Relaxed structures from a DFT study of the reaction Si-C + H2O → Si-OH + H-C of one molecule with one Si-C bond in organosilicate glass (SiCOH) with CH2 as a quarter of its bridges (modelled as Si32C16O48H32)

They can include metastable forms, forms that only their symmetry keeps from distorting, and reference structures, such as a clean host or a free molecule. Many lattices were held, and may come from another functional. Learned potentials proposed many of the starting structures, and made any amorphous part.

A cell of the film with the gas or its products, at a minimum along the reaction's path (16 C, 34 H, 49 O and 32 Si atoms), relaxed in r2SCAN+rVV10:
131
Lattice="11.7516 0.0653 0.281 0.067 12.158 -0.0849 0.2799 -0.0834 11.991" pbc="T T T"
Si 5.563 5.611 0.11
H 5 3.244 0.151
H 4.778 7.934 0.187
C 4.474 11.633 0.156
H 5.072 0.345 0.318
O 7.165 5.906 0.251
Si 2.755 6.564 0.539
O 1.9 0.618 0.601
C 4.525 7.02 0.741
Si 8.014 7.201 0.749
C 5.125 3.998 0.941
O 7.167 10.418 0.931
Si 1.595 2.148 1.029
O 1.692 7.672 1.143
O 2.576 5.211 1.448
O 11.825 10.891 1.393
O 9.376 6.697 1.498
Si 10.215 11.076 1.539
H 5.967 3.666 1.564
H 9.288 1.233 1.744
O 0.16 2.182 1.737
H 4.702 7.219 1.802
O 7.076 7.959 1.86
Si 4.145 11.003 1.868
O 2.76 2.677 2.027
Si 3.601 4.072 1.998
O 2.612 10.516 1.983
Si 6.65 9.495 2.162
O 5.06 9.7 2.268
Si 1.065 10.711 2.42
C 9.727 0.529 2.464
O 9.697 9.82 2.465
Si 1.094 7.772 2.666
Si 9.967 6.515 3.025
O 11.55 6.874 3.023
O 4.485 12.147 2.97
O 0.656 9.27 3.081
H 8.955 0.328 3.219
Si 11.218 1.368 3.236
O 4.048 4.412 3.529
O 9.784 4.952 3.452
C 0.659 -0.006 3.6
O 2.3 7.341 3.649
O 7.363 9.864 3.575
Si 8.927 9.415 3.837
H 1.597 0.492 3.881
C 9.054 7.608 4.203
H 8.032 7.214 4.284
H 0.331 2.77 4.521
H 0.311 11.783 4.465
Si 4.542 0.467 4.592
O 4.112 2.035 4.642
C 11.023 2.562 4.653
H 4.907 6.77 4.709
Si 4.624 3.547 4.771
O 6.253 3.571 4.775
Si 10.072 4.13 4.837
H 6.988 0.723 4.862
O 9.457 10.302 5.088
Si 2.547 7.05 5.224
H 9.537 7.461 5.178
H 6.476 11.303 5.299
C 6.182 0.218 5.409
O 3.492 11.851 5.429
H 10.762 1.974 5.545
O 1.737 5.673 5.531
O 8.689 3.773 5.599
C 4.337 6.962 5.63
O 10.876 5.195 5.792
H 4.652 7.945 6.004
Si 7.164 3.801 6.139
O 4.185 4.209 6.184
O 1.89 8.215 6.162
Si 0.455 5.253 6.432
H 7.126 6.268 6.365
O 11.088 8.861 6.604
Si 10.042 10.098 6.586
Si 4.802 5.61 6.809
O 1.978 1.412 6.915
C 6.661 5.429 6.899
O 10.85 11.47 6.939
Si 3.107 0.253 7.012
O 0.8 3.78 6.986
Si 6.097 0.83 7.177
Si 0.616 8.241 7.173
C 6.898 2.486 7.438
H 7.842 9.323 7.381
O 4.502 0.861 7.588
Si 0.918 2.36 7.682
C 0.241 6.527 7.754
C 8.717 9.795 7.848
O 2.618 11.205 7.835
H 7.896 2.272 7.852
H 7.013 5.469 7.938
O 11.198 1.73 7.967
O 6.881 11.941 8.136
H 6.34 2.954 8.264
O 4.107 5.812 8.272
Si 10.815 0.217 8.376
O 0.95 9.249 8.403
H 10.997 6.549 8.492
H 9.129 9.053 8.546
H 0.955 6.294 8.556
Si 8.165 11.266 8.837
Si 1.525 10.681 8.923
O 9.336 0.179 9.029
O 1.364 2.562 9.209
O 12.02 11.791 9.287
O 3.691 3.661 9.788
Si 4.004 5.262 9.796
Si 2.593 2.569 10.236
O 3.288 1.104 10.327
H 2.58 7.176 10.255
O 7.788 10.834 10.361
O 5.472 5.434 10.497
H 3.09 9.75 10.48
H 1.715 5.696 10.618
H 7.855 8.008 10.563
C 2.331 10.542 10.565
C 2.691 6.187 10.727
H 9.597 8.082 10.887
C 8.607 8.27 11.323
H 1.588 10.194 11.295
Si 3.168 12.025 11.32
O 11.597 7.582 11.498
Si 8.445 10.09 11.649
H 5.3 10.809 11.554
O 1.946 2.967 11.671
H 0.629 7.833 11.693
O 9.853 10.806 12.044
H 11.104 7.101 12.182

A cell of the film after the reaction (16 C, 34 H, 49 O and 32 Si atoms), relaxed in r2SCAN+rVV10:
131
Lattice="11.7516 0.0653 0.281 0.067 12.158 -0.0849 0.2799 -0.0834 11.991" pbc="T T T"
Si 5.648 5.596 0.097
H 5.251 0.08 0.25
O 7.251 5.893 0.218
C 4.566 11.442 0.154
H 4.79 7.894 0.258
O 1.991 0.529 0.608
Si 2.802 6.468 0.57
C 4.575 6.957 0.783
Si 8.31 6.953 0.814
C 5.255 3.945 0.88
Si 1.722 2.07 1.046
O 0.163 10.575 1.035
O 7.281 10.676 1.047
O 1.68 7.49 1.192
H 9.608 1.073 1.371
O 2.678 5.08 1.433
H 6.111 3.611 1.481
Si 10.301 10.836 1.488
O 7.416 8.094 1.569
O 0.3 2.136 1.781
H 4.754 7.137 1.849
O 9.343 6.331 1.867
Si 4.264 10.849 1.871
O 2.931 2.569 2.01
Si 3.75 3.979 1.964
O 2.727 10.36 1.977
Si 6.834 9.508 2.102
C 9.857 0.398 2.203
O 5.224 9.559 2.209
Si 1.157 10.544 2.358
O 9.836 9.749 2.627
Si 1.154 7.632 2.728
H 8.951 0.332 2.821
O 4.634 12.004 2.957
Si 11.281 1.219 3.149
O 0.745 9.149 3.098
O 11.622 6.741 3.236
Si 10.048 6.352 3.322
C 0.799 12.007 3.408
O 4.237 4.357 3.474
O 7.443 9.727 3.586
O 2.404 7.259 3.686
H 1.669 0.363 3.754
O 9.905 4.817 3.815
Si 8.998 9.347 3.959
C 9.148 7.552 4.413
H 0.408 11.646 4.371
H 8.117 7.176 4.497
Si 4.692 0.407 4.553
O 4.336 1.994 4.567
C 10.961 2.232 4.692
Si 4.807 3.519 4.736
H 4.98 6.818 4.733
H 0.254 2.258 4.759
O 6.435 3.574 4.809
H 7.122 0.673 4.925
Si 10.19 3.863 5.092
O 9.36 10.301 5.228
Si 2.631 7.053 5.274
C 6.296 0.171 5.446
H 10.519 1.526 5.41
H 9.591 7.481 5.416
H 6.611 11.26 5.378
O 3.581 11.853 5.362
O 1.818 5.691 5.63
C 4.423 6.974 5.668
O 8.807 3.586 5.887
O 4.308 4.194 6.127
O 11.113 4.768 6.09
H 4.74 7.942 6.076
Si 7.242 3.767 6.247
O 1.956 8.247 6.169
H 7.223 6.253 6.39
Si 0.635 5.238 6.634
O 11.173 9.011 6.578
O 2.209 1.612 6.723
Si 10.135 10.256 6.65
Si 4.892 5.59 6.802
O 10.953 11.665 6.802
Si 3.164 0.309 6.909
C 6.752 5.427 6.936
Si 6.148 0.81 7.209
Si 0.665 8.329 7.154
C 6.787 2.515 7.537
O 1.246 4 7.482
O 4.556 0.752 7.606
Si 1.227 2.427 7.717
O 2.479 11.358 7.706
O 11.478 1.907 7.828
C 0.228 6.642 7.773
H 8.231 9.376 7.938
H 7.077 5.497 7.983
H 7.698 2.404 8.143
Si 10.923 0.451 8.22
H 6.037 2.967 8.203
C 9.051 10.071 8.153
O 6.978 11.965 8.177
O 4.167 5.778 8.255
H 10.933 6.672 8.382
O 0.978 9.328 8.4
H 0.836 6.477 8.674
O 9.414 0.65 8.76
H 9.7 9.564 8.885
Si 1.487 10.807 8.865
Si 8.371 11.634 8.918
O 1.653 2.148 9.237
O 11.926 11.853 9.232
O 3.768 3.657 9.781
Si 4.069 5.26 9.788
H 8.022 8.415 10.007
H 6.642 9.523 10.052
H 3.143 9.848 10.218
Si 2.808 2.478 10.296
H 2.626 7.161 10.317
C 2.4 10.629 10.447
O 3.667 1.123 10.513
O 5.534 5.455 10.487
O 8.164 11.608 10.541
H 1.784 5.639 10.611
C 2.747 6.152 10.74
C 7.399 9.015 10.665
H 1.72 10.189 11.191
H 6.87 8.322 11.317
Si 3.314 11.979 11.341
O 9.484 7.404 11.556
Si 8.304 10.367 11.588
H 5.266 10.538 11.554
O 2.059 2.886 11.679
H 10.267 7.926 11.768
H 5.415 3.129 12.061
O 9.889 10.294 12.05

A cell of the film after the gas was taken out (16 C, 32 H, 48 O and 32 Si atoms), relaxed in r2SCAN+rVV10:
128
Lattice="11.7516 0.0653 0.281 0.067 12.158 -0.0849 0.2799 -0.0834 11.991" pbc="T T T"
H 5.054 3.292 0.134
O 7.148 5.987 0.149
H 4.716 7.979 0.139
C 4.472 11.639 0.157
H 5.059 0.358 0.331
Si 2.71 6.575 0.528
O 1.899 0.617 0.602
C 4.483 7.063 0.699
Si 8.055 7.198 0.745
C 5.157 4.055 0.918
O 7.173 10.401 0.892
Si 1.612 2.149 1.036
O 1.632 7.648 1.139
O 2.588 5.212 1.436
O 11.825 10.916 1.397
H 6.009 3.753 1.541
O 9.348 6.624 1.535
Si 10.219 11.113 1.551
H 9.293 1.261 1.794
O 0.196 2.193 1.781
H 4.665 7.273 1.758
O 7.086 7.961 1.828
Si 4.142 10.997 1.865
O 2.815 2.675 1.99
Si 3.63 4.086 1.975
O 2.61 10.503 1.983
Si 6.657 9.492 2.135
O 5.068 9.699 2.249
O 9.691 9.827 2.433
Si 1.064 10.706 2.422
C 9.74 0.551 2.502
Si 1.062 7.762 2.661
Si 9.951 6.488 3.048
O 4.482 12.135 2.972
O 11.531 6.854 3.082
O 0.63 9.268 3.071
H 8.979 0.344 3.267
Si 11.242 1.373 3.269
O 4.069 4.406 3.513
O 9.764 4.932 3.501
O 7.368 9.872 3.547
C 0.677 -0.013 3.615
O 2.281 7.355 3.646
Si 8.93 9.416 3.811
H 1.621 0.479 3.885
C 9.036 7.612 4.2
H 8.007 7.235 4.277
H 0.34 11.774 4.484
Si 4.535 0.46 4.592
O 4.104 2.028 4.636
H 0.333 2.774 4.572
C 11.029 2.555 4.693
H 4.893 6.749 4.692
Si 4.622 3.539 4.763
O 6.251 3.554 4.794
H 6.979 0.72 4.874
Si 10.058 4.111 4.881
O 9.48 10.308 5.053
Si 2.536 7.053 5.214
H 9.507 7.477 5.183
H 6.468 11.296 5.3
C 6.172 0.211 5.415
O 3.482 11.845 5.426
O 1.717 5.68 5.524
H 10.768 1.954 5.576
O 8.679 3.746 5.648
C 4.327 6.953 5.613
O 10.854 5.182 5.838
H 4.651 7.934 5.982
Si 7.146 3.785 6.167
O 4.163 4.202 6.169
O 1.899 8.214 6.175
Si 0.453 5.25 6.442
H 7.104 6.254 6.397
O 11.094 8.86 6.592
Si 10.049 10.098 6.555
Si 4.772 5.602 6.801
O 1.968 1.405 6.917
C 6.63 5.414 6.921
O 10.855 11.466 6.926
Si 3.093 0.242 7.008
O 0.813 3.784 7.005
Si 6.081 0.814 7.187
Si 0.616 8.243 7.17
H 7.831 9.337 7.308
C 6.868 2.472 7.464
O 4.486 0.84 7.596
Si 0.911 2.354 7.685
C 0.243 6.53 7.761
C 8.706 9.787 7.795
O 2.594 11.19 7.822
H 7.86 2.267 7.896
O 11.189 1.726 7.964
H 6.966 5.452 7.966
O 6.864 11.918 8.14
O 4.043 5.813 8.248
H 6.29 2.935 8.28
Si 10.807 0.211 8.366
O 0.928 9.24 8.419
H 10.998 6.541 8.496
H 9.101 9.023 8.48
H 0.971 6.296 8.55
Si 8.161 11.239 8.812
Si 1.514 10.678 8.926
O 9.324 0.161 9.008
O 1.344 2.542 9.218
O 12.005 11.784 9.286
O 3.661 3.668 9.782
Si 3.949 5.274 9.778
Si 2.577 2.566 10.239
O 3.286 1.108 10.329
H 2.474 7.164 10.254
O 7.813 10.77 10.331
H 3.12 9.77 10.44
O 5.419 5.471 10.463
H 8.27 7.96 10.479
H 1.668 5.643 10.637
C 2.342 10.54 10.556
C 2.624 6.178 10.719
H 9.888 8.153 11.152
H 1.63 10.153 11.298
Si 3.167 12.027 11.32
C 8.821 8.283 11.373
Si 8.493 10.096 11.644
H 5.309 10.824 11.555
O 1.927 2.964 11.673
O 9.856 10.889 12.048
Si 5.824 5.589 12.057

A cell of the film with the gas or its products, at a minimum along the reaction's path (16 C, 34 H, 49 O and 32 Si atoms), relaxed in r2SCAN+rVV10:
131
Lattice="11.8382 0.1619 0.2626 0.1612 11.999 0.07 0.2624 0.0721 12.0268" pbc="T T T"
C 9.367 9.156 0.299
O 8.149 4.045 0.483
O 0.488 7.536 0.547
H 1.145 8.253 0.627
O 4.806 1.43 0.81
H 9.722 10.077 0.784
H 1.278 0.892 0.875
O 8.363 6.598 0.95
O 2.301 9.756 0.979
H 7.418 11.483 1.057
H 4.13 3.863 1.357
H 0.287 7.289 1.458
Si 5.855 9.668 1.532
Si 8.489 8.103 1.579
H 7.294 2.454 1.731
Si 8.079 5.163 1.66
C 6.666 11.304 1.835
O 6.971 8.57 1.949
Si 5.602 0.874 2.132
H 1.121 4.883 2.098
C 4.09 4.063 2.435
O 6.619 5.097 2.355
H 10.312 4.813 2.5
H 3.936 5.152 2.534
H 2.342 7.392 2.522
O 4.537 9.493 2.462
Si 2.928 9.671 2.482
C 6.691 2.261 2.626
H 0.257 3.481 2.747
H 7.242 11.11 2.757
O 2.322 1.721 2.853
C 1.035 4.221 2.97
C 9.342 4.957 2.996
Si 5.824 3.849 3.114
H 10.423 8.455 3.069
Si 2.627 3.297 3.244
C 9.41 8.055 3.215
C 2.124 8.215 3.219
H 1.037 8.386 3.185
O 2.527 11.07 3.188
O 4.581 0.539 3.378
H 7.384 1.966 3.419
H 9.162 4.049 3.587
Si 2.981 0.461 3.67
H 8.904 8.77 3.88
Si 9.617 6.43 4.123
Si 0.611 5.174 4.486
O 11.196 6.358 4.568
O 2.996 3.299 4.842
O 1.903 6.055 4.908
Si 2.445 7.575 4.898
C 6.02 4.098 4.965
H 6.992 4.615 5.038
H 6.905 0.765 5.106
H 5.271 4.834 5.298
O 4.025 7.535 5.265
C 2.595 0.597 5.452
O 8.699 6.364 5.485
H 1.512 0.453 5.562
H 8.24 1.799 5.637
O 0.291 4.135 5.699
C 7.276 1.369 5.946
H 8.931 10.676 5.875
O 1.667 8.496 5.97
Si 3.087 2.246 6.083
H 3.239 11.782 6.067
O 6.472 7.56 6.152
Si 6.104 2.773 6.278
Si 4.95 7.945 6.517
O 4.609 2.212 6.631
Si 7.871 6.987 6.735
O 4.787 9.525 6.811
C 9.095 10.977 6.922
H 9.987 11.626 6.895
O 2.082 2.835 7.219
Si 0.933 3.975 7.175
Si 7.561 0.156 7.319
Si 0.86 8.887 7.303
O 11.118 9.017 7.251
O 8.662 8.204 7.428
O 6.288 11.439 7.649
O 6.69 3.428 7.654
O 1.586 5.381 7.657
O 1.27 10.414 7.684
O 4.466 7.177 7.848
Si 9.645 9.436 7.794
O 7.561 5.886 7.881
Si 5.042 10.534 8.058
O 3.691 11.383 8.309
O 11.577 3.745 8.455
O 1.224 7.84 8.49
O 7.99 0.872 8.727
Si 6.817 4.667 8.656
Si 2.162 11.131 8.844
Si 1.5 6.311 8.993
O 5.324 5.087 9.149
O 1.423 0.602 9.17
Si 4.495 6.464 9.296
O 9.77 9.614 9.414
O 5.357 9.738 9.417
H 3.818 2.266 9.462
O 2.956 6.236 9.742
O 7.646 4.24 9.967
Si 11.571 4.037 10.062
H 11.085 6.397 10.129
H 2.762 9.162 10.19
Si 7.588 0.686 10.279
C 11.996 5.818 10.347
C 2.11 10.034 10.31
O 5.253 7.364 10.411
O 7.56 8.72 10.408
H 1.084 9.653 10.409
O 5.986 0.691 10.47
Si 1.725 1.549 10.497
C 3.5 2.125 10.504
O 0.799 2.881 10.498
O 10.116 3.653 10.613
Si 5.956 8.808 10.583
Si 8.816 9.711 10.735
O 8.317 11.262 10.887
H 3.537 3.116 10.976
Si 8.587 3.491 11.039
O 8.223 1.908 11.135
H 0.404 5.865 11.131
Si 4.651 0.972 11.354
O 4.076 11.542 11.669
Si 2.56 10.955 11.817
C 1.325 0.451 11.956
O 5.653 9.408 12.038
H 10.542 8.649 12.106
H 12.093 0.368 12.193

A cell of the film with the gas or its products, at a minimum along the reaction's path (16 C, 34 H, 49 O and 32 Si atoms), relaxed in r2SCAN+rVV10:
131
Lattice="11.8382 0.1619 0.2626 0.1612 11.999 0.07 0.2624 0.0721 12.0268" pbc="T T T"
H 10.103 9.882 0.28
O 8.266 3.97 0.555
O 4.858 1.381 0.739
O 8.28 6.527 0.665
H 1.471 0.763 0.859
O 2.745 9.706 0.866
Si 8.821 8.009 1.032
H 7.654 11.639 1.073
H 4.089 3.821 1.311
Si 6.223 9.715 1.44
Si 8.05 5.211 1.609
H 7.359 2.548 1.717
O 7.529 8.753 1.707
C 6.874 11.401 1.807
O 10.115 7.663 2
Si 5.7 0.911 2.068
H 1.036 4.794 2.094
O 6.552 5.128 2.222
H 10.741 8.374 2.173
C 4.047 4.038 2.386
O 4.936 9.406 2.401
Si 3.306 9.584 2.381
H 3.863 5.123 2.465
H 2.768 7.277 2.469
C 6.721 2.333 2.577
H 10.224 5.041 2.621
O 2.373 1.645 2.812
H 0.195 3.425 2.826
H 7.415 11.238 2.756
H 1.386 8.271 2.873
C 0.995 4.159 2.988
Si 5.797 3.889 3.05
C 9.222 5.159 3.055
C 2.455 8.129 3.091
O 2.826 10.957 3.109
Si 2.606 3.237 3.213
O 4.707 0.575 3.331
H 7.387 2.043 3.395
Si 3.112 0.405 3.604
H 9.012 4.211 3.579
H 8.351 8.482 3.587
H 9.963 8.872 4.219
Si 9.54 6.435 4.428
C 9.078 8.243 4.357
Si 0.612 5.166 4.494
O 11.165 6.316 4.652
O 2.995 3.247 4.805
Si 2.557 7.552 4.827
C 5.982 4.166 4.906
O 1.909 6.072 4.853
H 6.987 0.938 5.038
H 6.927 4.728 4.987
H 5.199 4.872 5.226
O 4.112 7.446 5.295
H 8.612 8.551 5.286
C 2.692 0.526 5.381
H 1.609 0.364 5.474
H 8.643 10.676 5.623
H 8.302 1.946 5.66
O 0.357 4.13 5.725
O 8.775 5.961 5.837
O 1.758 8.529 5.846
C 7.331 1.498 5.919
Si 3.133 2.185 6.032
H 3.337 11.719 6.004
Si 6.117 2.865 6.25
O 6.56 7.347 6.228
H 9.9 11.569 6.437
Si 5.061 7.864 6.526
O 4.652 2.218 6.582
C 9 10.958 6.623
O 5.009 9.467 6.741
Si 7.937 6.83 6.929
O 11.148 9.062 6.988
Si 7.595 0.203 7.216
O 2.119 2.731 7.182
Si 1.022 3.919 7.177
Si 0.871 8.871 7.15
O 8.746 8.133 7.441
Si 9.662 9.47 7.517
O 6.64 3.554 7.641
O 1.27 10.368 7.641
O 6.308 11.525 7.594
O 1.739 5.286 7.692
O 4.513 7.194 7.885
Si 5.118 10.528 7.969
O 7.571 5.937 8.225
O 3.71 11.293 8.16
O 1.137 7.767 8.322
O 11.668 3.711 8.466
O 8.118 0.858 8.629
Si 6.761 4.651 8.8
Si 2.211 11.06 8.779
Si 1.539 6.307 8.944
O 9.811 9.876 9.084
O 1.499 0.531 9.154
O 5.265 5.091 9.275
Si 4.516 6.52 9.348
H 3.788 2.354 9.431
O 5.415 9.786 9.363
O 2.956 6.387 9.766
Si 11.621 3.994 10.067
O 7.522 4.085 10.099
O 7.661 8.733 10.123
H 2.847 9.067 10.077
Si 7.69 0.726 10.185
H 11.148 6.325 10.196
C 2.224 9.952 10.239
O 6.096 0.903 10.348
C 12.092 5.781 10.355
O 5.314 7.433 10.425
H 1.197 9.596 10.402
Si 8.883 9.78 10.402
Si 1.766 1.475 10.492
C 3.506 2.163 10.476
O 0.732 2.741 10.537
O 10.104 3.787 10.538
Si 6.085 8.854 10.484
O 8.295 11.251 10.781
H 3.512 3.14 10.978
O 8.431 1.842 11.104
Si 8.639 3.458 11.081
H 0.542 5.796 11.137
Si 4.741 1.025 11.239
H 10.695 8.52 11.345
O 4.251 11.54 11.388
Si 2.793 10.875 11.714
C 9.882 9.123 11.772
C 1.5 0.324 11.942
O 5.981 9.477 11.958
H 0.605 12.021 12.044

A cell of the film after the reaction (16 C, 34 H, 49 O and 32 Si atoms), relaxed in r2SCAN+rVV10:
131
Lattice="11.8382 0.1619 0.2626 0.1612 11.999 0.07 0.2624 0.0721 12.0268" pbc="T T T"
H 10.105 9.879 0.28
O 8.266 3.966 0.557
O 4.861 1.383 0.739
O 8.281 6.524 0.666
H 1.477 0.769 0.857
O 2.746 9.711 0.867
Si 8.823 8.007 1.029
H 7.657 11.648 1.068
H 4.088 3.834 1.314
Si 6.227 9.721 1.435
Si 8.052 5.208 1.611
H 7.363 2.55 1.723
O 7.531 8.756 1.697
C 6.879 11.405 1.803
O 10.112 7.662 2.003
Si 5.702 0.913 2.067
H 1.038 4.8 2.094
O 6.553 5.129 2.224
H 10.745 8.367 2.167
C 4.047 4.045 2.39
O 4.942 9.413 2.399
Si 3.312 9.589 2.381
H 3.865 5.13 2.475
H 2.791 7.278 2.474
C 6.721 2.335 2.581
H 10.224 5.031 2.627
O 2.376 1.65 2.815
H 0.194 3.432 2.826
H 7.422 11.239 2.75
H 1.399 8.264 2.868
C 0.994 4.166 2.99
Si 5.798 3.891 3.053
C 9.222 5.151 3.058
C 2.469 8.13 3.092
O 2.829 10.96 3.109
Si 2.605 3.243 3.216
O 4.709 0.575 3.33
H 7.384 2.044 3.401
Si 3.115 0.408 3.605
H 9.009 4.203 3.581
H 8.258 8.412 3.607
H 9.884 8.875 4.142
C 9.031 8.223 4.347
Si 9.535 6.429 4.429
Si 0.609 5.176 4.493
O 11.163 6.328 4.647
O 2.994 3.253 4.808
Si 2.564 7.556 4.829
C 5.982 4.168 4.909
O 1.907 6.08 4.854
H 6.967 0.93 5.043
H 6.928 4.728 4.991
H 5.199 4.873 5.229
O 4.119 7.441 5.298
H 8.604 8.545 5.29
C 2.696 0.529 5.381
H 1.613 0.364 5.474
H 8.291 1.937 5.644
H 8.645 10.675 5.623
O 0.354 4.142 5.725
O 8.781 5.952 5.845
C 7.322 1.493 5.918
O 1.77 8.535 5.85
Si 3.131 2.189 6.034
H 3.342 11.724 6.005
O 6.562 7.337 6.236
Si 6.115 2.866 6.253
H 9.901 11.569 6.44
Si 5.066 7.86 6.53
O 4.648 2.226 6.588
C 9.001 10.956 6.624
O 5.018 9.465 6.737
Si 7.943 6.823 6.934
O 11.152 9.061 6.982
Si 0.874 8.873 7.149
Si 7.595 0.201 7.217
O 2.111 2.732 7.18
Si 1.018 3.923 7.177
O 8.751 8.129 7.44
Si 9.666 9.467 7.515
O 6.645 3.554 7.642
O 1.266 10.371 7.643
O 6.31 11.523 7.6
O 1.741 5.286 7.695
O 4.511 7.2 7.89
Si 5.12 10.524 7.968
O 7.581 5.933 8.233
O 3.71 11.286 8.156
O 1.138 7.769 8.322
O 11.663 3.717 8.464
O 8.122 0.859 8.628
Si 6.763 4.649 8.803
Si 2.212 11.06 8.779
Si 1.54 6.309 8.946
O 9.817 9.871 9.082
O 1.506 0.533 9.153
O 5.266 5.092 9.272
H 3.794 2.359 9.43
Si 4.516 6.52 9.351
O 5.414 9.779 9.361
O 2.957 6.387 9.769
Si 11.62 3.997 10.066
O 7.519 4.079 10.104
O 7.664 8.732 10.123
H 2.846 9.068 10.08
Si 7.694 0.724 10.183
H 11.148 6.328 10.197
C 2.223 9.954 10.241
O 6.101 0.901 10.349
C 12.091 5.783 10.356
O 5.318 7.43 10.429
H 1.196 9.6 10.404
Si 8.888 9.777 10.399
Si 1.771 1.478 10.489
C 3.512 2.167 10.475
O 0.735 2.744 10.532
O 10.104 3.788 10.539
Si 6.087 8.852 10.483
O 8.3 11.248 10.777
H 3.518 3.142 10.978
O 8.435 1.838 11.105
Si 8.64 3.455 11.082
H 0.541 5.796 11.137
Si 4.745 1.026 11.238
H 10.702 8.519 11.343
O 4.252 11.543 11.386
Si 2.794 10.879 11.714
C 9.887 9.12 11.769
C 1.503 0.33 11.942
O 5.982 9.482 11.954
H 0.607 12.03 12.044

A cell of the film after the gas was taken out (16 C, 32 H, 48 O and 32 Si atoms), relaxed in r2SCAN+rVV10:
128
Lattice="11.8382 0.1619 0.2626 0.1612 11.999 0.07 0.2624 0.0721 12.0268" pbc="T T T"
C 9.395 9.119 0.267
O 8.061 4.05 0.473
H 9.815 10.014 0.748
O 4.766 1.418 0.815
H 1.342 0.935 0.876
O 8.322 6.595 0.94
O 2.338 9.813 0.985
H 7.399 11.508 1.048
H 4.084 3.847 1.383
Si 5.861 9.677 1.547
Si 8.497 8.096 1.569
H 7.252 2.466 1.731
Si 8.029 5.163 1.658
C 6.658 11.321 1.835
O 7.001 8.601 1.963
Si 5.573 0.875 2.138
H 1.07 4.849 2.138
O 6.579 5.105 2.373
C 4.048 4.048 2.461
H 10.278 4.806 2.464
H 2.436 7.354 2.479
O 4.549 9.492 2.481
Si 2.932 9.658 2.48
C 6.657 2.268 2.629
H 3.882 5.135 2.562
H 0.216 3.448 2.805
H 7.247 11.137 2.751
O 2.295 1.69 2.893
C 0.998 4.188 3.011
C 9.314 4.947 2.972
H 10.509 8.313 2.951
Si 5.788 3.85 3.129
H 1.058 8.281 3.055
C 9.469 8.028 3.165
C 2.145 8.165 3.164
Si 2.593 3.269 3.278
O 2.527 11.024 3.256
O 4.564 0.528 3.389
H 7.356 1.97 3.415
H 9.14 4.037 3.563
Si 2.968 0.431 3.704
H 9.075 8.81 3.83
Si 9.6 6.416 4.102
Si 0.583 5.158 4.52
O 11.152 6.316 4.611
O 2.967 3.285 4.875
O 1.865 6.058 4.93
Si 2.425 7.572 4.869
C 5.99 4.092 4.98
H 6.85 0.753 5.107
H 6.962 4.609 5.051
H 5.242 4.827 5.318
O 4 7.526 5.272
O 8.64 6.381 5.435
C 2.592 0.58 5.488
H 1.51 0.42 5.598
H 8.199 1.778 5.617
O 0.275 4.127 5.744
C 7.239 1.352 5.942
O 1.653 8.533 5.917
H 8.895 10.649 5.853
Si 3.065 2.233 6.117
O 6.461 7.625 6.141
H 3.243 11.769 6.101
Si 6.08 2.765 6.291
Si 4.928 7.951 6.516
O 4.587 2.215 6.666
Si 7.849 7.007 6.703
O 4.718 9.522 6.836
H 9.964 11.616 6.844
C 9.077 10.961 6.893
Si 0.924 3.972 7.214
O 11.128 9.026 7.242
O 2.054 2.815 7.255
Si 0.874 8.908 7.27
O 8.68 8.187 7.413
Si 7.705 12.134 7.377
O 6.688 3.417 7.659
O 1.608 5.368 7.684
O 1.275 10.433 7.672
O 6.277 11.41 7.651
O 7.527 5.894 7.834
O 4.501 7.147 7.847
Si 9.648 9.433 7.773
Si 5.014 10.532 8.073
O 3.682 11.405 8.335
O 1.265 7.852 8.446
O 11.564 3.792 8.511
Si 6.835 4.668 8.642
O 7.996 0.848 8.71
Si 2.145 11.153 8.85
Si 1.539 6.337 8.987
O 1.411 0.629 9.175
O 5.355 5.078 9.186
Si 4.53 6.461 9.306
H 3.852 2.227 9.415
O 9.776 9.62 9.394
O 5.331 9.735 9.431
O 2.985 6.257 9.75
O 7.734 4.26 9.912
Si 11.605 4.086 10.116
H 11.129 6.454 10.192
H 2.711 9.177 10.195
Si 7.628 0.695 10.273
C 2.074 10.06 10.315
C 12.046 5.878 10.385
O 5.284 7.363 10.42
O 7.561 8.755 10.396
H 1.042 9.7 10.426
O 6.033 0.708 10.497
Si 1.756 1.579 10.492
C 3.539 2.132 10.464
O 0.857 2.934 10.512
Si 5.958 8.82 10.592
O 10.17 3.73 10.733
Si 8.832 9.723 10.719
H 3.599 3.138 10.897
O 8.368 11.28 10.899
Si 8.613 3.518 11.039
O 8.288 1.927 11.093
H 0.48 5.894 11.17
Si 4.667 0.975 11.338
O 4.091 11.541 11.593
Si 2.571 10.977 11.813
H 0.291 0.266 11.957
C 1.366 0.496 11.961
H 10.525 8.564 12.028
O 5.666 9.408 12.053
